Relaxed structures: GaP0.625Sb0.375/Zn0.8125Cd0.1875Se on Ge(110)

Each layer is strained to the substrate's lattice, and an alloy is one quasirandom cell.

A superlattice of the two layers (Cd6Ga32P20Sb12Se32Zn26), relaxed in r2SCAN:
128
Lattice="7.9903 0 0 0 11.3 0 0 0 32.5579" pbc="T T T"
Sb 5.992 9.935 0.918
P 1.954 4.254 1.02
Ga 3.961 5.517 0.985
P 1.944 9.966 0.998
Ga 0.108 0.086 1.131
P 6.007 4.337 1.066
Ga 3.834 0.036 1.244
Ga 0.009 5.615 1.17
Ga 5.983 2.843 2.878
Ga 1.854 8.614 2.898
P 0.022 1.592 2.965
Ga 1.974 2.961 3.021
Sb 3.942 7.107 2.986
Ga 6.15 8.439 3.006
P 3.943 1.575 3.053
P 0.07 7.085 3.05
Ga 7.983 0.415 5.042
Ga 3.806 5.568 5.031
Sb 6.039 10.044 5.036
Ga 3.986 0.322 5.095
P 1.919 4.227 5.065
Sb 6.02 4.254 5.065
Ga 0.143 5.798 5.083
Sb 1.939 10.059 5.06
P 0.025 1.575 7.117
P 3.948 1.573 7.133
Ga 1.964 2.939 7.094
P 0.071 7.077 7.122
Sb 3.96 7.084 7.095
Ga 6.158 8.447 7.069
Ga 6.002 2.82 7.226
Ga 1.869 8.613 7.226
Ga 0.116 0.227 9.079
Ga 3.839 0.169 9.08
P 1.962 4.259 9.082
P 6.039 4.256 9.082
Ga 4 5.455 9.084
Ga 0.018 5.67 9.081
Sb 6.014 10.012 9.117
P 1.935 10.057 9.083
Ga 6.008 2.826 10.942
Ga 1.87 8.607 10.937
P 0.037 1.584 11.034
P 3.949 1.582 11.019
P 0.078 7.067 11.045
Ga 1.972 2.959 11.08
Sb 3.952 7.072 11.079
Ga 6.156 8.418 11.15
Ga 3.995 0.316 13.038
Ga 0.006 0.396 13.083
P 1.93 4.245 13.124
Sb 6.024 4.285 13.093
Ga 0.142 5.824 13.104
Sb 1.958 10.046 13.104
Ga 3.816 5.601 13.174
Sb 6.043 10.044 13.162
P 3.978 1.504 15.09
Ga 1.985 2.824 15.055
P 0.05 7.081 15.142
P 0.02 1.506 15.166
Ga 6.004 2.744 15.168
Ga 1.897 8.507 15.203
Ga 6.138 8.457 15.201
Sb 3.99 7.035 15.288
Zn 3.997 0.052 16.93
Zn 0.014 0.081 17.021
Zn 0.029 5.669 17.01
Se 1.968 4.139 17.181
Se 6.06 4.15 17.198
Se 1.981 9.919 17.212
Se 6.029 9.9 17.203
Zn 4.01 5.492 17.294
Se 4.015 1.391 19.024
Se 0.02 6.946 19.132
Se 4.006 7.081 19.145
Se 0.018 1.244 19.209
Zn 1.964 2.703 19.187
Zn 6.068 2.703 19.162
Zn 1.968 8.405 19.16
Zn 6.051 8.413 19.179
Se 6.093 4.147 21.108
Zn 0.034 5.605 21.204
Zn 0.032 11.163 21.239
Cd 3.995 11.223 21.19
Se 1.9 4.032 21.254
Cd 3.96 5.623 21.297
Se 1.92 9.646 21.256
Se 6.099 9.681 21.264
Se 0.102 1.184 23.306
Zn 1.958 2.747 23.346
Cd 6.039 2.778 23.322
Se 0.008 6.92 23.309
Zn 6.041 8.392 23.343
Se 3.899 1.305 23.407
Zn 1.962 8.394 23.363
Se 3.999 7.06 23.457
Se 6.007 9.822 25.335
Se 1.982 4.149 25.369
Zn 0.027 5.606 25.387
Zn 3.965 5.588 25.396
Se 1.981 9.789 25.384
Zn 0.016 11.21 25.381
Zn 3.976 11.196 25.389
Se 6.002 4.253 25.468
Se 3.997 1.387 27.337
Se 3.988 7.096 27.295
Zn 6.035 8.412 27.329
Se 0.002 1.272 27.415
Zn 1.963 2.738 27.388
Zn 6.031 2.734 27.37
Se 0.016 6.964 27.422
Zn 1.962 8.415 27.397
Se 6.084 4.135 29.348
Cd 3.941 5.604 29.415
Se 6.084 9.689 29.402
Se 1.888 4.018 29.479
Zn 0.032 5.583 29.471
Se 1.913 9.656 29.497
Zn 0.026 11.17 29.454
Cd 3.982 11.243 29.533
Se 0.113 1.257 31.503
Zn 6.023 8.364 31.456
Cd 6.047 2.865 31.627
Se 0.033 6.927 31.581
Se 3.945 7.043 31.595
Se 3.86 1.398 31.726
Zn 1.918 2.89 31.681
Zn 1.949 8.532 31.695
